Relaxed structures: P63/mmc Ti(10-11) on Pmc21 InGaN2(100) [wurtzite (11-20)]

4 cells of Ti(10-11) on 2 of InGaN2(100), with [1-210] along [010]; the film is strained by +3.1% and −0.2% in the plane and −1.5% along its normal. The learned potential PET-MAD placed the film on the substrate, for up to three pairs of terminations. DFT then relaxed up to 6 Å on each side of the interface, with the rest of the substrate held and the rest of the film rigid, and the same atoms of each slab alone.

The strained slab of P63/mmc Ti(10-11) alone (Ti48), relaxed in r2SCAN+rVV10:
48
Lattice="0 5.8485 0 -10.8993 0 0 0 0 25.6" pbc="T T F"
Ti -1.255 0.827 7.239
Ti -6.705 2.289 7.239
Ti -1.255 3.751 7.239
Ti -6.705 5.213 7.239
Ti -4.243 0.826 7.615
Ti -9.692 2.288 7.615
Ti -4.243 3.75 7.615
Ti -9.692 5.212 7.615
Ti -7.929 0.826 9.31
Ti -2.479 2.288 9.31
Ti -7.929 3.751 9.31
Ti -2.479 5.213 9.31
Ti -10.884 0.825 9.68
Ti -5.435 2.288 9.68
Ti -10.884 3.75 9.68
Ti -5.435 5.212 9.68
Ti -3.807 0.826 11.523
Ti -9.257 2.288 11.523
Ti -3.807 3.75 11.523
Ti -9.257 5.212 11.523
Ti -6.748 0.826 11.884
Ti -1.298 2.288 11.884
Ti -6.748 3.75 11.884
Ti -1.298 5.212 11.884
Ti -10.519 0.826 13.71
Ti -5.069 2.288 13.71
Ti -10.519 3.75 13.71
Ti -5.069 5.212 13.71
Ti -2.564 0.829 14.079
Ti -8.013 2.291 14.079
Ti -2.564 3.753 14.079
Ti -8.013 5.215 14.079
Ti -6.344 0.825 15.89
Ti -0.895 2.287 15.89
Ti -6.344 3.749 15.89
Ti -0.895 5.211 15.89
Ti -9.32 0.832 16.305
Ti -3.87 2.294 16.305
Ti -9.32 3.756 16.305
Ti -3.87 5.218 16.305
Ti -2.114 0.828 17.924
Ti -7.564 2.29 17.924
Ti -2.114 3.752 17.924
Ti -7.564 5.215 17.924
Ti -5.049 0.836 18.304
Ti -10.499 2.298 18.304
Ti -5.049 3.76 18.304
Ti -10.499 5.223 18.304
